Relaxed surfaces of NaAlPH (P3m1)

Miller indices refer to the conventional cell with roughly a = 3.9 Å, c = 5.4 Å. A slab's termination, or an adsorbate's site, needn't be the most stable one. Unless it was free, the lattice is the bulk crystal's, which may come from another functional.

A (0001) slab (6 Al, 6 H, 6 Na and 6 P atoms), relaxed in r2SCAN with the first 12 atoms held:
24
Lattice="3.834 0 0 0 6.6407 0 0 0 31.3519" pbc="T T F"
Na 0 2.214 12.921
Na 1.917 5.534 12.921
H 0 0 13.942
H 1.917 3.32 13.942
Al 0 0 15.612
Al 1.917 3.32 15.612
P 1.917 1.107 16.411
P 0 4.427 16.411
Na 0 2.214 18.431
Na 1.917 5.534 18.431
H 0 0 19.453
H 1.917 3.32 19.453
Na 1.917 5.586 8.061
H 1.917 3.443 8.345
H 0 6.558 8.404
Al 1.917 3.313 10.002
Al 0 0.01 10.117
P 1.917 1.116 10.831
P 0 4.421 10.855
Al 1.917 3.357 21.113
Al 0 6.606 21.15
P 1.917 1.115 21.881
P 0 4.422 21.932
Na 0 2.199 23.56

A (11-20) slab (7 Al, 7 H, 7 Na and 7 P atoms), relaxed in r2SCAN:
28
Lattice="5.5106 0 0 0 6.6407 0 0 0 26.322" pbc="T T F"
H 1.51 6.025 6.662
Na 0.353 3.747 7.028
P 3.091 2.375 7.238
Al 2.565 0.208 7.588
Al 2.575 3.352 9.295
P 3.414 5.586 9.312
Na 5.237 1.287 9.371
H 0.898 3.433 9.394
H 0.913 0.084 11.211
Al 2.583 0.089 11.228
Na 5.412 4.518 11.233
P 3.362 2.307 11.256
Na 5.396 1.196 13.161
H 0.894 3.415 13.161
Al 2.563 3.416 13.161
P 3.365 5.625 13.161
H 0.913 0.084 15.111
Al 2.583 0.089 15.094
P 3.362 2.307 15.066
Na 5.412 4.518 15.089
H 0.898 3.433 16.928
Na 5.237 1.287 16.951
Al 2.575 3.352 17.027
P 3.414 5.586 17.01
Al 2.565 0.208 18.734
P 3.091 2.375 19.084
Na 0.353 3.747 19.294
H 1.51 6.025 19.66

A (0001) slab (3 Al, 3 H, 3 Na and 3 P atoms), relaxed in r2SCAN with the first 6 atoms held:
12
Lattice="3.834 0 0 -1.917 3.3204 0 0 0 30.3302" pbc="T T F"
Na 0 2.214 11.899
H 0 0 12.921
Al 0 0 14.591
P 1.917 1.107 15.389
Na 0 2.214 17.41
H 0 0 18.431
H 0 0 7.338
Al 0 0 8.914
P 1.917 1.107 9.975
Al 0 0 20.09
P 1.917 1.107 20.927
Na 0 2.214 22.892

A (10-12) slab (7 Al, 7 H, 7 Na and 7 P atoms), relaxed in r2SCAN with the first 12 atoms held:
28
Lattice="3.834 0 0 0 8.6294 0 0 0 28.9068" pbc="T T F"
Na 1.917 2.624 11.651
H 0 4.128 11.73
P 1.917 6.556 12.923
Al 0 5.195 13.015
Na 0 0.069 13.771
H 1.917 1.573 13.85
P 0 4.001 15.044
Al 1.917 2.639 15.136
Na 1.917 6.143 15.891
H 0 7.647 15.971
P 1.917 1.446 17.164
Al 0 0.084 17.256
H 0 0.72 7.649
Na 1.917 8.474 7.908
P 1.917 3.212 8.706
Al 0 1.945 8.863
Na 0 5.118 9.566
H 1.917 6.801 9.562
P 0 0.521 10.836
Al 1.917 7.805 10.928
Na 0 3.677 17.858
H 1.917 5.212 17.946
Al 1.917 6.183 19.285
P 0 7.522 19.325
Na 1.917 0.872 20.171
P 1.917 4.532 21.008
Al 0 3.426 21.344
H 0 1.851 21.699

A (01-13) slab (7 Al, 7 H, 7 Na and 7 P atoms), relaxed in r2SCAN with the first 12 atoms held:
28
Lattice="3.834 0 0 -1.917 11.3837 0 0 0 27.856" pbc="T T F"
Na 0 9.652 12.232
H 1.917 0.7 12.409
Al 0 4.413 12.555
P 0 6.737 12.928
Na 0 1.173 13.839
H 0 3.605 14.017
Al 1.917 7.319 14.163
P 1.917 9.642 14.535
Na 1.917 4.079 15.447
H 1.917 6.51 15.624
Al 0 10.224 15.77
P 1.917 1.164 16.143
Na 0 11.253 7.714
P 0 8.734 8.778
Na 0 3.679 9.271
P 0 0.856 9.613
Al 1.917 9.747 9.644
Na 1.917 7.024 10.617
Al 1.917 1.44 10.897
P 1.917 3.806 11.298
H 1.917 9.507 11.272
Na 0 7.126 16.824
H 0 9.298 17.143
Al 0 1.65 17.431
P 0 4.185 17.737
H 0 1.148 18.948
Al 1.917 3.907 19.025
H 1.917 3.726 20.589
